Relaxed surfaces of TlSr2Cl5 (P21/c)

Miller indices refer to the conventional cell with roughly a = 8.9 Å, b = 7.8 Å, c = 12.4 Å, beta = 90.2°. A slab's termination, or an adsorbate's site, needn't be the most stable one. Unless it was free, the lattice is the bulk crystal's, which may come from another functional.

A (010) slab (40 Cl, 16 Sr and 8 Tl atoms), relaxed in r2SCAN+rVV10:
64
Lattice="8.927 0 0 -0.0119 12.5262 0 0 0 30.0706" pbc="T T F"
Cl 2.13 2.677 7.739
Cl 8.769 11.085 7.787
Cl 4.664 11.188 7.893
Cl 6.815 2.548 8.068
Cl 1.734 6.34 8.496
Sr 2.262 12.515 8.699
Tl 4.343 8.236 8.931
Sr 0.028 8.505 9.135
Sr 0.075 3.98 9.332
Cl 7.009 6.331 9.346
Tl 4.394 3.934 9.354
Sr 6.719 0.027 9.484
Cl 0.314 1.184 10.441
Cl 1.957 10.21 10.527
Cl 4.22 1.058 10.555
Cl 6.871 9.782 10.683
Cl 6.92 3.609 11.594
Cl 1.929 3.961 11.756
Cl 4.102 7.417 11.761
Cl 0.35 7.49 11.838
Sr 6.676 6.376 12.487
Cl 6.99 0.056 12.679
Tl 4.398 10.535 12.742
Sr 8.896 10.356 12.902
Sr 8.921 2.25 13.276
Cl 1.939 0.006 13.428
Tl 4.604 2.132 13.442
Sr 2.231 6.178 13.656
Cl 8.557 5.078 14.35
Cl 4.814 5.214 14.415
Cl 7 8.594 14.379
Cl 2.015 9.031 14.58
Cl 2.021 2.767 15.49
Cl 7.006 2.331 15.691
Cl 8.551 11.341 15.721
Cl 4.808 11.477 15.656
Sr 2.225 12.441 16.415
Cl 1.933 6.269 16.643
Tl 4.598 8.395 16.629
Sr 8.915 8.513 16.794
Sr 8.902 4.093 17.169
Tl 4.404 4.272 17.328
Cl 6.984 6.319 17.392
Sr 6.682 0.113 17.584
Cl 0.355 1.227 18.233
Cl 4.108 1.154 18.309
Cl 1.924 10.225 18.314
Cl 6.914 9.872 18.476
Cl 6.877 3.519 19.388
Cl 1.963 3.947 19.543
Cl 4.214 7.321 19.516
Cl 0.308 7.447 19.63
Sr 6.713 6.29 20.587
Cl 7.015 0.068 20.724
Sr 0.069 10.243 20.739
Tl 4.388 10.197 20.717
Sr 0.034 2.242 20.935
Tl 4.349 1.973 21.14
Sr 2.268 6.252 21.371
Cl 1.74 0.077 21.574
Cl 6.809 8.811 22.003
Cl 4.67 4.925 22.177
Cl 8.775 4.822 22.284
Cl 2.124 8.94 22.331

A (100) slab (40 Cl, 16 Sr and 8 Tl atoms), relaxed in r2SCAN+rVV10:
64
Lattice="7.8016 0 0 0 12.5262 0 0 0 33.0495" pbc="T T F"
Cl 3.1 0.803 7.633
Cl 0.801 7.066 7.633
Tl 3.201 3.679 7.875
Tl 0.7 9.942 7.875
Sr 7.18 6.2 9.865
Sr 4.522 12.463 9.865
Cl 5.404 2.794 9.995
Cl 6.298 9.057 9.995
Cl 4.255 6.2 10.108
Cl 7.447 12.463 10.108
Cl 1.321 4.001 10.209
Cl 2.58 10.264 10.209
Cl 2.67 1.234 11.678
Cl 1.231 7.497 11.678
Sr 7.606 2.197 12.009
Sr 4.096 8.46 12.009
Sr 3.728 4.049 12.091
Sr 0.173 10.312 12.091
Cl 6.548 5.018 12.446
Cl 5.155 11.281 12.446
Cl 0.363 0.036 13.987
Cl 5.226 2.284 13.969
Cl 3.538 6.299 13.987
Cl 6.477 8.547 13.969
Cl 1.496 3.503 14.09
Cl 2.404 9.766 14.09
Sr 3.343 0.082 14.298
Sr 0.558 6.345 14.298
Cl 6.465 5.16 16.189
Cl 5.237 11.423 16.189
Tl 7.431 2.093 16.402
Tl 4.271 8.356 16.402
Tl 3.531 4.179 16.647
Tl 0.37 10.442 16.647
Cl 2.565 1.112 16.861
Cl 1.336 7.375 16.861
Sr 7.244 6.19 18.751
Sr 4.459 12.453 18.751
Cl 5.397 2.768 18.96
Cl 6.305 9.031 18.96
Cl 1.325 3.988 19.081
Cl 4.264 6.235 19.063
Cl 2.576 10.251 19.081
Cl 7.439 12.499 19.063
Cl 2.647 1.253 20.604
Cl 1.254 7.517 20.604
Sr 7.629 2.222 20.958
Sr 3.705 4.075 21.04
Sr 4.074 8.486 20.958
Sr 0.195 10.338 21.04
Cl 6.571 5.037 21.371
Cl 5.132 11.301 21.371
Cl 5.222 2.271 22.841
Cl 6.481 8.534 22.841
Cl 0.355 0.072 22.941
Cl 3.546 6.335 22.941
Cl 1.503 3.478 23.055
Cl 2.397 9.741 23.055
Sr 3.28 0.071 23.185
Sr 0.621 6.334 23.185
Tl 7.102 2.592 25.174
Tl 4.601 8.856 25.174
Cl 7.001 5.468 25.416
Cl 4.702 11.731 25.416

A (101) slab (40 Cl, 16 Sr and 8 Tl atoms), relaxed in r2SCAN+rVV10:
64
Lattice="7.8016 0 0 0 15.3887 0 0 0 29.4942" pbc="T T F"
Cl 6.655 1.378 7.939
Cl 4.87 13.485 7.918
Cl 6.298 6.21 7.981
Cl 4.905 9.263 8.296
Cl 0.695 11.255 8.422
Tl 3.773 0.737 8.679
Sr 7.677 8.593 8.973
Sr 7.115 3.756 9.336
Sr 3.435 11.52 9.307
Tl 7.282 14.225 9.533
Cl 4.184 3.965 9.566
Cl 1.278 6.04 9.861
Sr 4.133 6.882 9.89
Cl 2.321 9.131 10.784
Cl 1.296 2.242 10.882
Cl 2.453 13.709 10.881
Cl 5.397 1.009 11.456
Cl 6.383 8.119 11.452
Cl 5.345 11.678 11.483
Cl 6.519 4.361 12.083
Sr 3.674 3.253 12.369
Tl 0.501 11.339 12.455
Cl 3.51 6.218 12.67
Sr 0.571 6.487 12.843
Sr 4.459 14.003 12.972
Cl 7.435 14.246 13.242
Sr 7.618 1.787 13.385
Tl 4.203 9.401 13.523
Cl 2.653 0.789 13.727
Cl 1.463 4.054 14.346
Cl 1.31 8.789 14.4
Cl 2.604 12.396 14.578
Cl 5.197 2.993 14.916
Cl 6.492 6.599 15.094
Cl 6.339 11.334 15.148
Cl 5.149 14.6 15.767
Tl 3.598 5.988 15.971
Sr 0.184 13.601 16.109
Cl 0.367 1.143 16.253
Sr 3.343 1.386 16.522
Sr 7.231 8.902 16.652
Cl 4.292 9.171 16.824
Tl 7.301 4.05 17.039
Sr 4.127 12.135 17.125
Cl 1.282 11.027 17.412
Cl 2.457 3.71 18.012
Cl 1.419 7.27 18.043
Cl 2.405 14.379 18.039
Cl 5.349 1.68 18.613
Cl 6.506 13.147 18.612
Cl 5.481 6.258 18.711
Sr 3.669 8.506 19.604
Cl 6.523 9.349 19.633
Cl 3.618 11.424 19.928
Tl 0.519 1.164 19.961
Sr 4.367 3.869 20.187
Sr 0.687 11.632 20.159
Sr 0.124 6.796 20.521
Tl 4.028 14.651 20.815
Cl 7.107 4.133 21.072
Cl 2.896 6.125 21.199
Cl 1.503 9.179 21.513
Cl 2.932 1.904 21.577
Cl 1.147 14.011 21.555

A (110) slab (40 Cl, 16 Sr and 8 Tl atoms), relaxed in r2SCAN+rVV10:
64
Lattice="11.8557 0 0 -0.009 12.5262 0 0 0 26.8171" pbc="T T F"
Tl 10.719 3.83 7.854
Sr 5.09 2.365 8.03
Cl 7.592 3.768 8.09
Cl 4.194 5.068 8.143
Cl 10.157 0.984 8.244
Cl 2.156 2.214 8.259
Cl 6.389 0.072 9.05
Cl 9.07 7.305 9.094
Cl 3.057 11.185 9.184
Cl 1.007 6.324 9.428
Sr 6.498 6.111 9.544
Sr 0.587 0.041 9.585
Cl 5.678 8.89 9.928
Tl 8.505 10.337 10.104
Cl 0.026 9.756 10.338
Sr 2.727 8.499 10.44
Sr 2.459 4.095 10.607
Tl 8.373 1.96 10.754
Cl 5.104 2.774 10.843
Cl 11.339 3.551 10.856
Sr 10.569 6.441 11.402
Cl 4.263 6.201 11.521
Sr 4.621 12.37 11.451
Cl 2.064 1.265 11.687
Cl 7.932 5.163 11.774
Cl 10.665 0.033 11.919
Cl 7.071 11.457 12.616
Cl 3.142 10.24 12.741
Cl 1.094 7.469 12.765
Tl 6.218 8.347 13.115
Cl 9.525 8.561 13.111
Sr 0.099 10.262 13.271
Sr 11.748 2.264 13.546
Cl 2.322 3.965 13.706
Tl 5.628 4.179 13.702
Cl 8.705 2.286 14.076
Cl 10.753 5.057 14.052
Cl 4.775 1.069 14.201
Cl 1.182 12.493 14.898
Cl 3.915 7.364 15.043
Cl 9.783 11.261 15.131
Cl 7.584 6.325 15.296
Sr 7.226 0.156 15.366
Sr 1.278 6.086 15.415
Cl 0.508 8.975 15.961
Cl 6.743 9.753 15.975
Tl 3.473 10.566 16.063
Sr 9.388 8.431 16.21
Sr 9.119 4.027 16.377
Cl 11.82 2.77 16.479
Tl 3.342 2.189 16.713
Cl 6.169 3.636 16.889
Sr 11.26 12.485 17.232
Sr 5.349 6.415 17.273
Cl 10.84 6.202 17.389
Cl 8.789 1.341 17.633
Cl 2.777 5.222 17.723
Cl 5.458 12.454 17.768
Cl 9.69 10.312 18.558
Cl 1.69 11.542 18.573
Cl 7.653 7.459 18.675
Cl 4.255 8.758 18.727
Sr 6.757 10.161 18.787
Tl 1.128 8.696 18.963
